Relaxed structures from a DFT study of these cases:
- a C vacancy with N in place of Si beside it near the interface of SiO2 on the polar faces of 4H-SiC
- a C vacancy near the interface of SiO2 on the polar faces of 4H-SiC

They can include metastable forms and reference structures, such as a clean host or a free molecule. Learned potentials proposed many of the starting structures, and made any amorphous part.

A periodic cell (C90H8O63Si120, net moment 2 μB), relaxed in HSE06:
281
Lattice="11.0972 0 0 -0.4268 11.089 0 -0.8096 0.6209 25.9901" pbc="T T T"
C 4.06 4.637 0.507
C 3.168 7.627 0.632
C 7.965 1.049 0.737
C 4.935 1.636 0.653
C 0.97 5.302 0.729
C 6.156 6.866 0.706
C 8.274 9.033 0.708
C 10.852 0.114 0.774
C 1.887 2.383 0.766
C 10.015 3.053 0.798
C 7.034 3.893 0.782
C 9.185 6.071 0.81
C 0.182 8.292 0.811
C 5.306 9.82 0.786
C 2.318 10.563 0.766
Si 3.628 2.9 1.237
Si 2.752 5.854 1.175
Si 5.737 5.133 1.295
Si 4.877 8.088 1.335
Si 1.895 8.821 1.349
Si 7.035 10.329 1.276
Si 1.46 0.663 1.387
Si 6.598 2.178 1.353
Si 0.607 3.58 1.392
Si 8.739 4.323 1.394
Si -0.225 6.586 1.442
Si 7.854 7.324 1.353
Si 9.982 9.501 1.384
Si 4.035 11.046 1.365
Si 9.635 1.366 1.504
C 2.752 5.846 3.124
C 6.597 2.154 3.236
C 3.621 2.901 3.161
C 5.73 5.116 3.193
C 7.877 7.322 3.235
C 4.879 8.075 3.216
C 1.905 8.807 3.234
C 7.036 10.315 3.193
C 4.036 11.038 3.242
C 1.47 0.669 3.265
C 9.605 1.388 3.336
C 0.62 3.61 3.267
C 8.739 4.362 3.263
C -0.22 6.574 3.294
C 10 9.523 3.264
Si 5.312 3.392 3.835
Si 2.342 4.13 3.818
Si 4.449 6.344 3.821
Si 6.593 8.574 3.835
Si 6.173 0.431 3.857
Si 3.186 1.181 3.854
Si 0.212 1.897 3.925
Si 8.305 2.637 3.884
Si 10.448 4.846 3.894
Si 7.44 5.598 3.853
Si 1.499 7.074 3.852
Si 9.583 7.806 3.891
Si 3.607 9.307 3.862
Si 0.62 10.028 3.883
Si 8.727 10.752 3.902
C 6.172 0.42 5.746
C 5.316 3.388 5.73
C 2.344 4.13 5.724
C 7.446 5.599 5.744
C 4.455 6.347 5.724
C 1.497 7.075 5.746
C 6.591 8.569 5.734
C 3.185 1.176 5.754
C 0.203 1.897 5.798
C 8.308 2.638 5.757
C 10.449 4.85 5.771
C 9.587 7.809 5.772
C 3.607 9.303 5.752
C 0.623 10.031 5.776
C 8.724 10.756 5.781
Si 6.595 2.147 6.346
Si 1.484 0.67 6.404
Si 9.579 1.397 6.386
Si 3.616 2.899 6.365
Si 0.647 3.628 6.382
Si 8.734 4.364 6.368
Si 5.732 5.116 6.353
Si 2.766 5.846 6.379
Si -0.212 6.58 6.371
Si 7.866 7.331 6.362
Si 4.885 8.07 6.369
Si 1.909 8.799 6.388
Si 10.012 9.534 6.4
Si 7.014 10.281 6.395
Si 4.037 11.026 6.374
C 6.606 2.147 8.214
C 8.741 4.362 8.246
C 5.731 5.12 8.234
C -0.206 6.583 8.246
C 7.864 7.34 8.237
C 1.483 0.672 8.295
C 9.572 1.394 8.26
C 3.617 2.9 8.257
C 0.658 3.623 8.262
C 2.765 5.841 8.276
C 4.886 8.069 8.264
C 1.909 8.797 8.278
C 10.012 9.54 8.284
C 7.007 10.288 8.287
C 4.03 11.013 8.268
Si 4.907 1.661 8.837
Si 10.05 3.106 8.848
Si 6.999 3.871 8.822
Si 9.167 6.121 8.822
Si 7.858 0.931 8.912
Si 1.937 2.397 8.926
Si 4.043 4.61 8.914
Si 1.06 5.344 8.91
Si 6.165 6.839 8.886
Si 3.189 7.565 8.916
Si 0.198 8.302 8.902
Si 8.293 9.056 8.903
Si 5.301 9.791 8.923
Si 2.331 10.521 8.915
Si -0.667 11.272 8.91
C 10.078 3.089 10.709
C 6.988 3.873 10.67
C 9.163 6.125 10.669
C 7.778 0.962 10.823
C 2.01 2.386 10.833
C 4.058 4.605 10.816
C 1.06 5.334 10.818
C 6.165 6.847 10.783
C 3.189 7.557 10.822
C 0.183 8.289 10.79
C 8.282 9.065 10.796
C 5.287 9.796 10.828
C 2.298 10.501 10.802
C -0.692 11.289 10.801
Si 8.746 4.355 11.086
Si 1.473 0.675 11.411
Si 5.778 5.111 11.386
Si -0.258 6.554 11.395
Si 7.881 7.31 11.383
Si 1.887 8.78 11.424
Si 10.006 9.547 11.393
Si 6.991 10.299 11.44
Si 9.545 1.442 11.456
Si 6.483 2.251 11.476
Si 0.652 3.606 11.458
Si 2.77 5.827 11.454
Si 4.888 8.064 11.47
Si 3.964 10.95 11.549
Si 3.751 2.878 11.557
C 8.737 4.329 12.808
C 1.475 0.671 13.267
C 5.82 5.077 13.27
C -0.288 6.522 13.293
C 7.9 7.267 13.276
C 1.87 8.781 13.298
C 10.011 9.555 13.261
C 7.009 10.279 13.327
C 9.572 1.448 13.424
C 6.606 2.173 13.405
C 0.571 3.614 13.405
C 2.786 5.846 13.358
C 4.914 8.047 13.408
C 3.594 2.915 13.507
C 4.003 10.946 13.459
Si 10.195 4.781 13.835
Si 7.641 5.433 13.786
Si 9.594 7.808 13.841
Si 8.35 2.875 13.871
Si 4.555 6.29 13.925
Si 1.417 7.056 13.895
Si 0.612 10.037 13.884
Si 8.72 10.769 13.925
Si 6.16 0.42 13.979
Si 3.157 1.138 13.982
Si 0.218 1.863 13.988
Si 5.353 3.417 13.991
Si 2.247 4.187 14.05
Si 6.659 8.521 13.956
Si 3.544 9.189 14.058
C 8.725 4.405 15.125
H 1.26 7.118 15.343
O 9.536 7.938 15.471
O 0.66 10.204 15.528
O 6.066 0.435 15.595
O 2.933 1.025 15.609
O 0.407 1.644 15.649
O 5.537 3.646 15.615
O 4.781 6.161 15.555
O 6.988 8.555 15.585
O 8.729 10.505 15.555
O 1.974 4.482 15.662
O 3.303 8.898 15.668
Si 8.483 8.995 16.121
Si 1.508 0.534 16.223
H 8.709 4.446 16.21
Si 5.176 4.925 16.535
H 10.385 1.772 17.084
Si 2.382 5.121 17.102
O 2.416 6.735 17.115
Si 3.056 8.226 17.134
Si 6.21 0.746 17.157
O 7.444 1.765 17.335
O 3.865 4.564 17.406
O 4.879 1.472 17.743
O 6.247 5.298 17.678
O 8.738 8.939 17.689
O 4.514 8.173 17.813
O 1.202 11.484 17.823
O 10.014 1.561 17.949
O 6.038 10.403 17.88
O 2.065 9.089 18.078
O 1.491 4.566 18.33
Si 8.6 2.16 18.39
O 8.694 3.782 18.512
O 8.932 6.48 18.717
Si 5.555 9.063 18.653
Si 8.375 7.987 18.938
Si 1.464 10.317 18.944
Si 4.544 2.217 19.145
O 6.766 8.073 19.051
O 2.982 2.596 19.287
Si 5.862 5.041 19.27
O 5.466 3.488 19.425
Si 8.681 5.073 19.491
Si 1.875 3.699 19.657
O 0.056 10.019 19.663
O 8.175 1.462 19.785
H 4.813 5.933 19.755
O 4.841 9.543 20.005
O 7.21 5.226 20.147
O 0.523 2.996 20.201
O 2.499 10.664 20.163
O 4.96 1.155 20.278
O 9.034 8.599 20.264
O 9.78 4.848 20.645
Si 4.047 10.764 20.674
Si 10.08 9.689 20.821
O 2.427 4.653 20.875
Si 8.67 1.165 21.286
Si -0.52 3.597 21.297
O 9.241 10.978 21.32
O 9.534 2.462 21.744
O 1.055 6.698 21.762
O -0.246 9.011 22.074
O 7.344 0.938 22.207
Si 1.652 5.246 22.174
O 4.509 10.688 22.225
O 0.409 4.221 22.49
Si 0.196 7.634 22.763
Si 5.62 11.531 23.066
O 9.975 6.789 23.22
O 2.534 5.498 23.508
O 5.225 1.574 23.843
O 1.148 7.922 24.046
O 8.833 4.464 24.125
O 4.118 3.704 24.236
O 9.762 2.036 24.337
O 5.074 5.999 24.32
O 3.934 8.189 24.281
O 6.676 8.252 24.297
O 2.379 10.12 24.346
O 6.164 10.655 24.297
O 0 11.252 24.348
O 2.628 1.586 24.378
O 8.71 10.383 24.354
Si 9.593 5.878 24.489
Si 3.679 5.178 24.611
Si 4.08 2.208 24.759
Si 5.317 7.52 24.83
Si 2.439 8.567 24.774
Si 7.314 9.679 24.844
Si 1.499 11.326 24.915
Si 9.633 11.632 24.904
Si 8.799 3.124 25.066
O -0.097 5.67 25.308
O 7.45 2.145 25.352
O 8.556 6.767 25.369
H 0.994 3.011 25.663
H 6.255 4.502 25.678
H -0.648 8.867 25.707
H 4.467 10.452 25.684

A periodic cell (C90H8O63Si120, charge -1, net moment 1 μB), relaxed in HSE06:
281
Lattice="11.0972 0 0 -0.4268 11.089 0 -0.8096 0.6209 25.9901" pbc="T T T"
C 4.081 4.634 0.51
C 3.189 7.624 0.633
C 7.99 1.046 0.733
C 4.956 1.634 0.653
C 0.993 5.299 0.731
C 6.178 6.864 0.704
C 8.297 9.03 0.703
C 10.877 0.11 0.772
C 1.91 2.38 0.768
C 10.04 3.051 0.796
C 7.057 3.892 0.777
C 9.209 6.07 0.806
C 0.207 8.289 0.811
C 5.328 9.818 0.784
C 2.341 10.56 0.767
Si 3.649 2.897 1.244
Si 2.774 5.851 1.183
Si 5.76 5.13 1.298
Si 4.899 8.087 1.339
Si 7.058 10.326 1.276
Si 1.484 0.661 1.393
Si 6.623 2.176 1.353
Si 0.632 3.578 1.398
Si 8.763 4.323 1.391
Si -0.202 6.584 1.446
Si 7.878 7.322 1.353
Si 1.918 8.818 1.355
Si 10.006 9.498 1.386
Si 4.058 11.043 1.369
Si 9.66 1.362 1.502
C 2.775 5.843 3.128
C 6.624 2.152 3.23
C 3.646 2.898 3.162
C 5.753 5.114 3.19
C 7.901 7.32 3.231
C 4.902 8.073 3.215
C 1.931 8.806 3.237
C 7.062 10.311 3.186
C 4.06 11.036 3.24
C 1.497 0.667 3.266
C 9.635 1.383 3.327
C 0.647 3.608 3.268
C 8.766 4.363 3.255
C -0.194 6.572 3.294
C 10.026 9.52 3.262
Si 5.335 3.389 3.838
Si 2.37 4.125 3.832
Si 4.472 6.343 3.826
Si 6.616 8.571 3.836
Si 6.198 0.427 3.856
Si 3.214 1.179 3.866
Si 0.241 1.894 3.928
Si 8.337 2.636 3.873
Si 10.475 4.844 3.898
Si 7.464 5.595 3.853
Si 1.524 7.073 3.861
Si 9.607 7.803 3.894
Si 3.633 9.309 3.872
Si 0.645 10.026 3.89
Si 8.752 10.749 3.901
C 6.201 0.416 5.733
C 8.35 2.638 5.73
C 5.343 3.384 5.723
C 2.377 4.123 5.736
C 7.468 5.595 5.738
C 4.476 6.346 5.721
C 6.613 8.563 5.728
C 3.216 1.174 5.762
C 0.235 1.895 5.795
C 10.477 4.85 5.77
C 1.521 7.077 5.751
C 9.609 7.807 5.77
C 3.635 9.308 5.759
C 0.648 10.031 5.779
C 8.75 10.753 5.774
Si 6.638 2.145 6.322
Si 1.516 0.67 6.416
Si 9.609 1.395 6.38
Si 3.655 2.889 6.402
Si 0.675 3.625 6.39
Si 8.759 4.36 6.364
Si 5.751 5.112 6.353
Si 2.789 5.842 6.39
Si -0.189 6.58 6.376
Si 7.886 7.327 6.362
Si 4.907 8.068 6.375
Si 1.937 8.803 6.4
Si 10.035 9.532 6.403
Si 7.037 10.276 6.391
Si 4.073 11.034 6.4
C 6.679 2.148 8.144
C 9.61 1.386 8.245
C 8.764 4.362 8.235
C 5.741 5.116 8.224
C -0.188 6.585 8.247
C 7.879 7.332 8.231
C 1.514 0.672 8.302
C 3.669 2.88 8.294
C 0.683 3.619 8.265
C 2.78 5.84 8.282
C 4.904 8.064 8.265
C 1.935 8.809 8.288
C 10.033 9.536 8.28
C 7.03 10.275 8.271
C 4.079 11.032 8.286
Si 10.066 3.1 8.845
Si 7.012 3.859 8.8
Si 9.181 6.115 8.82
Si 7.893 0.921 8.891
Si 5.05 1.678 8.936
Si 1.971 2.397 8.944
Si 4.054 4.599 8.931
Si 1.073 5.343 8.914
Si 6.177 6.827 8.886
Si 3.206 7.565 8.923
Si 0.221 8.306 8.905
Si 8.31 9.047 8.899
Si 5.323 9.788 8.931
Si 2.381 10.542 8.93
Si -0.638 11.268 8.911
C 6.921 3.805 10.639
C 10.051 3.079 10.7
C 9.149 6.098 10.662
C 7.796 0.921 10.785
C 1.965 2.4 10.849
C 4.023 4.619 10.831
C 1.045 5.333 10.819
C 6.161 6.817 10.78
C 3.186 7.564 10.825
C 0.197 8.293 10.791
C 8.293 9.038 10.789
C 5.301 9.762 10.831
C 2.356 10.55 10.82
C -0.68 11.278 10.799
Si 8.685 4.311 11.061
Si 6.222 2.067 11.254
Si 1.476 0.68 11.418
Si 9.521 1.423 11.433
Si 5.759 5.069 11.374
Si -0.272 6.547 11.391
Si 7.874 7.288 11.375
Si 1.906 8.806 11.426
Si 10.007 9.54 11.388
Si 7.003 10.282 11.421
Si 0.614 3.606 11.458
Si 2.749 5.835 11.46
Si 4.892 8.046 11.467
Si 3.666 2.905 11.63
Si 4.049 10.995 11.587
C 8.693 4.319 12.781
C 1.454 0.669 13.277
C 6.528 2.141 13.322
C 5.787 5.062 13.26
C -0.313 6.51 13.291
C 7.878 7.254 13.271
C 1.855 8.783 13.3
C 9.995 9.545 13.257
C 6.994 10.267 13.315
C 9.54 1.438 13.405
C 0.529 3.612 13.407
C 2.753 5.849 13.366
C 4.897 8.036 13.408
C 3.984 10.934 13.493
C 3.525 2.942 13.573
Si 8.272 2.846 13.799
Si 10.145 4.761 13.82
Si 7.601 5.415 13.769
Si 9.571 7.797 13.833
Si 4.529 6.278 13.914
Si 1.39 7.058 13.893
Si 6.642 8.514 13.945
Si 0.593 10.033 13.883
Si 8.698 10.762 13.91
Si 6.143 0.423 13.961
Si 3.134 1.141 13.998
Si 0.181 1.86 13.98
Si 5.321 3.392 13.966
Si 2.195 4.196 14.074
Si 3.529 9.185 14.059
C 8.668 4.374 15.094
H 1.232 7.138 15.343
O 4.755 6.144 15.549
O 9.518 7.929 15.466
O 0.636 10.194 15.533
O 8.717 10.501 15.546
O 6.091 0.436 15.589
O 2.91 1.012 15.627
O 0.376 1.635 15.648
O 5.536 3.625 15.599
O 6.972 8.55 15.581
O 1.887 4.517 15.683
O 3.292 8.887 15.674
Si 8.467 8.992 16.107
Si 1.48 0.527 16.219
H 8.647 4.408 16.18
Si 5.156 4.898 16.51
Si 6.207 0.747 17.145
H 10.366 1.757 17.058
Si 2.36 5.125 17.106
O 2.413 6.736 17.141
Si 3.052 8.225 17.136
O 7.429 1.775 17.355
O 3.839 4.536 17.379
O 4.869 1.462 17.738
O 6.223 5.285 17.66
O 8.728 8.938 17.679
O 4.51 8.176 17.821
O 1.177 11.481 17.824
O 10.009 1.569 17.937
O 6.037 10.408 17.884
O 2.067 9.092 18.087
Si 8.599 2.164 18.387
O 1.489 4.579 18.358
O 8.695 3.786 18.518
O 8.929 6.485 18.724
Si 5.553 9.067 18.651
Si 8.371 7.994 18.931
Si 1.462 10.322 18.941
Si 4.535 2.212 19.135
O 6.762 8.077 19.056
Si 5.846 5.039 19.25
O 2.972 2.586 19.291
O 5.451 3.487 19.42
Si 8.67 5.076 19.492
Si 1.875 3.696 19.667
H 4.797 5.93 19.737
O 0.059 10.019 19.671
O 8.19 1.466 19.79
O 4.843 9.547 20.008
O 7.192 5.229 20.133
O 0.517 3.002 20.213
O 2.498 10.671 20.162
O 4.959 1.159 20.277
O 9.03 8.607 20.26
O 9.762 4.851 20.657
Si 4.047 10.769 20.672
Si 10.081 9.688 20.823
O 2.438 4.636 20.893
Si 8.678 1.167 21.289
Si -0.527 3.606 21.305
O 9.249 10.979 21.33
O 9.535 2.465 21.757
O 1.075 6.697 21.764
O -0.244 9.005 22.072
O 7.349 0.938 22.204
Si 1.661 5.242 22.184
O 4.511 10.695 22.224
O 0.406 4.231 22.496
Si 0.213 7.633 22.764
Si 5.628 11.528 23.066
O 9.996 6.784 23.219
O 2.542 5.493 23.518
O 5.243 1.572 23.85
O 1.167 7.926 24.043
O 8.856 4.461 24.125
O 4.132 3.701 24.234
O 9.792 2.035 24.338
O 5.088 5.997 24.316
O 3.952 8.187 24.28
O 6.694 8.247 24.294
O 2.401 10.118 24.347
O 8.726 10.386 24.349
O 6.179 10.645 24.288
O 0.021 11.244 24.346
O 2.645 1.582 24.378
Si 9.617 5.875 24.491
Si 3.694 5.175 24.618
Si 4.096 2.207 24.765
Si 5.335 7.517 24.832
Si 2.459 8.565 24.777
Si 7.332 9.676 24.843
Si 1.519 11.322 24.919
Si 9.656 11.629 24.905
Si 8.827 3.121 25.067
O 7.478 2.141 25.346
O -0.073 5.671 25.308
O 8.581 6.769 25.365
H 1.017 3.009 25.665
H 6.278 4.502 25.673
H -0.621 8.864 25.707
H 4.487 10.449 25.683

A periodic cell (C90H8O63Si120, charge -1, net moment 1 μB), relaxed in HSE06:
281
Lattice="11.0972 0 0 -0.4268 11.089 0 -0.8096 0.6209 25.9901" pbc="T T T"
C 4.065 4.639 0.508
C 3.173 7.629 0.633
C 7.97 1.05 0.736
C 4.94 1.638 0.651
C 0.975 5.303 0.73
C 6.161 6.868 0.706
C 8.279 9.035 0.707
C 10.857 0.115 0.773
C 1.893 2.384 0.765
C 10.021 3.056 0.796
C 7.039 3.896 0.78
C 9.19 6.073 0.809
C 0.188 8.293 0.81
C 5.311 9.821 0.785
C 2.324 10.564 0.765
Si 3.633 2.901 1.241
Si 2.757 5.856 1.181
Si 5.742 5.134 1.3
Si 4.882 8.091 1.34
Si 7.04 10.331 1.28
Si 1.466 0.665 1.39
Si 6.604 2.18 1.356
Si 0.614 3.582 1.395
Si 8.744 4.326 1.395
Si -0.22 6.589 1.445
Si 7.859 7.326 1.357
Si 1.9 8.822 1.354
Si 9.987 9.503 1.387
Si 4.041 11.047 1.369
Si 9.64 1.367 1.505
C 2.759 5.848 3.125
C 6.603 2.157 3.234
C 3.628 2.903 3.159
C 5.734 5.119 3.193
C 7.882 7.325 3.235
C 4.885 8.077 3.217
C 1.912 8.809 3.235
C 7.041 10.317 3.192
C 4.042 11.04 3.24
C 1.476 0.67 3.262
C 9.613 1.389 3.331
C 0.627 3.612 3.264
C 8.745 4.365 3.259
C -0.213 6.577 3.293
C 10.006 9.525 3.263
Si 5.317 3.394 3.841
Si 2.349 4.131 3.825
Si 4.455 6.348 3.829
Si 6.597 8.577 3.841
Si 6.178 0.434 3.862
Si 3.192 1.183 3.859
Si 0.22 1.898 3.926
Si 8.313 2.64 3.883
Si 10.456 4.848 3.895
Si 7.445 5.6 3.857
Si 1.506 7.076 3.859
Si 9.589 7.808 3.895
Si 3.613 9.311 3.87
Si 0.626 10.029 3.888
Si 8.732 10.754 3.905
C 6.177 0.425 5.744
C 3.19 1.177 5.75
C 8.32 2.642 5.746
C 5.323 3.39 5.728
C 2.354 4.131 5.723
C 7.451 5.601 5.742
C 4.462 6.352 5.728
C 1.505 7.076 5.749
C 6.596 8.572 5.735
C 0.213 1.899 5.792
C 10.458 4.854 5.766
C 9.592 7.81 5.772
C 3.614 9.309 5.753
C 0.628 10.031 5.776
C 8.729 10.758 5.78
Si 1.493 0.671 6.408
Si 9.588 1.402 6.383
Si 6.606 2.151 6.351
Si 3.626 2.894 6.384
Si 0.657 3.63 6.383
Si 8.743 4.367 6.366
Si 5.736 5.117 6.361
Si 2.775 5.843 6.391
Si -0.204 6.581 6.375
Si 7.869 7.333 6.367
Si 4.889 8.079 6.381
Si 1.918 8.802 6.396
Si 10.016 9.536 6.405
Si 7.016 10.287 6.4
Si 4.043 11.037 6.393
C 9.588 1.397 8.25
C 6.631 2.157 8.193
C 8.755 4.37 8.235
C 5.733 5.121 8.235
C -0.199 6.584 8.245
C 7.864 7.341 8.237
C 1.488 0.669 8.29
C 3.628 2.887 8.258
C 0.666 3.624 8.256
C 2.776 5.836 8.286
C 4.889 8.083 8.275
C 1.915 8.799 8.281
C 10.012 9.539 8.284
C 7.008 10.294 8.286
C 4.036 11.032 8.268
Si 10.057 3.11 8.845
Si 7.014 3.875 8.81
Si 9.172 6.125 8.823
Si 7.874 0.941 8.901
Si 4.956 1.68 8.944
Si 1.944 2.394 8.93
Si 4.049 4.579 8.93
Si 1.068 5.341 8.913
Si 6.16 6.843 8.892
Si 3.195 7.563 8.924
Si 0.203 8.304 8.905
Si 8.288 9.06 8.904
Si 5.289 9.823 8.938
Si 2.343 10.529 8.922
Si -0.659 11.272 8.908
C 10.069 3.095 10.703
C 7.014 3.899 10.653
C 9.165 6.134 10.668
C 7.829 0.959 10.807
C 1.943 2.373 10.827
C 4.066 4.491 10.831
C 1.061 5.327 10.818
C 6.142 6.859 10.787
C 3.19 7.535 10.827
C 0.177 8.286 10.791
C 8.261 9.064 10.795
C 5.237 9.898 10.846
C 2.271 10.488 10.805
C -0.702 11.276 10.797
Si 8.75 4.363 11.082
Si 1.445 0.662 11.408
Si 9.554 1.44 11.443
Si 6.516 2.239 11.382
Si 5.764 5.089 11.38
Si -0.255 6.552 11.393
Si 7.868 7.308 11.381
Si 1.884 8.771 11.424
Si 9.991 9.542 11.389
Si 6.975 10.321 11.433
Si 0.639 3.598 11.453
Si 2.789 5.772 11.453
Si 4.87 8.111 11.47
Si 3.717 2.632 11.573
Si 3.859 11.138 11.577
C 8.738 4.333 12.805
C 1.467 0.664 13.274
C 5.816 5.072 13.265
C -0.29 6.519 13.294
C 7.893 7.266 13.276
C 1.866 8.776 13.301
C 10.002 9.55 13.258
C 7.003 10.283 13.324
C 9.569 1.447 13.414
C 6.607 2.172 13.369
C 0.565 3.61 13.407
C 2.785 5.833 13.356
C 4.907 8.05 13.41
C 3.576 2.903 13.538
C 3.991 10.944 13.489
Si 10.192 4.777 13.835
Si 7.635 5.428 13.78
Si 9.589 7.804 13.835
Si 8.339 2.871 13.852
Si 4.552 6.285 13.912
Si 1.419 7.047 13.888
Si 6.653 8.525 13.949
Si 0.605 10.03 13.882
Si 8.714 10.772 13.915
Si 6.152 0.429 13.965
Si 3.151 1.134 14.007
Si 0.21 1.86 13.984
Si 5.343 3.403 13.966
Si 2.249 4.173 14.049
Si 3.542 9.195 14.057
C 8.719 4.403 15.12
H 1.267 7.106 15.338
O 4.776 6.155 15.549
O 9.531 7.936 15.469
O 0.641 10.19 15.533
O 6.082 0.459 15.588
O 2.911 1.011 15.636
O 5.546 3.635 15.599
O 6.983 8.56 15.584
O 8.727 10.509 15.55
O 0.385 1.634 15.653
O 1.956 4.487 15.665
O 3.297 8.897 15.672
Si 8.48 8.999 16.109
Si 1.484 0.522 16.224
H 8.699 4.443 16.205
Si 5.176 4.911 16.512
Si 6.208 0.757 17.147
H 10.372 1.759 17.067
Si 2.385 5.118 17.093
O 2.423 6.732 17.128
Si 3.054 8.225 17.13
O 7.435 1.781 17.35
O 3.867 4.552 17.394
O 4.874 1.472 17.744
O 6.245 5.289 17.663
O 8.738 8.945 17.682
O 4.511 8.18 17.818
O 1.175 11.474 17.829
O 10.011 1.57 17.944
O 6.038 10.413 17.874
O 2.064 9.083 18.086
O 1.497 4.572 18.334
Si 8.6 2.167 18.39
O 8.699 3.789 18.524
Si 5.556 9.073 18.645
O 8.933 6.489 18.723
Si 8.373 7.998 18.93
Si 1.462 10.313 18.943
O 6.765 8.081 19.046
Si 4.54 2.221 19.142
O 2.977 2.595 19.293
Si 5.854 5.045 19.251
O 5.46 3.493 19.426
Si 8.674 5.082 19.494
Si 1.874 3.705 19.656
H 4.806 5.939 19.732
O 0.061 10.012 19.677
O 8.182 1.467 19.789
O 4.851 9.555 20.003
O 7.198 5.237 20.138
O 0.517 3.011 20.202
O 2.501 10.666 20.16
O 4.957 1.164 20.282
O 9.026 8.608 20.263
O 9.767 4.858 20.658
Si 4.048 10.771 20.67
Si 10.077 9.689 20.826
O 2.429 4.654 20.879
Si 8.673 1.171 21.288
Si -0.524 3.608 21.3
O 9.245 10.982 21.327
O 9.536 2.468 21.749
O 1.059 6.702 21.763
O -0.256 9.009 22.081
O 7.346 0.943 22.207
Si 1.655 5.249 22.177
O 4.51 10.693 22.223
O 0.408 4.228 22.492
Si 0.198 7.634 22.768
Si 5.622 11.534 23.065
O 9.979 6.786 23.22
O 2.537 5.501 23.51
O 5.229 1.578 23.842
O 1.152 7.923 24.047
O 8.838 4.463 24.123
O 4.117 3.705 24.234
O 9.768 2.037 24.337
O 5.076 6.001 24.318
O 3.937 8.19 24.281
O 6.677 8.255 24.296
O 2.381 10.12 24.344
O 6.167 10.656 24.292
O 0.004 11.253 24.346
O 2.633 1.584 24.376
O 8.712 10.386 24.352
Si 9.597 5.877 24.492
Si 3.682 5.18 24.616
Si 4.083 2.21 24.762
Si 5.32 7.521 24.834
Si 2.443 8.568 24.778
Si 7.316 9.681 24.846
Si 1.503 11.326 24.918
Si 9.638 11.633 24.906
Si 8.805 3.124 25.068
O 7.456 2.146 25.349
O -0.092 5.674 25.308
O 8.559 6.768 25.366
H 1 3.012 25.662
H 6.259 4.505 25.677
H -0.642 8.87 25.707
H 4.472 10.453 25.683
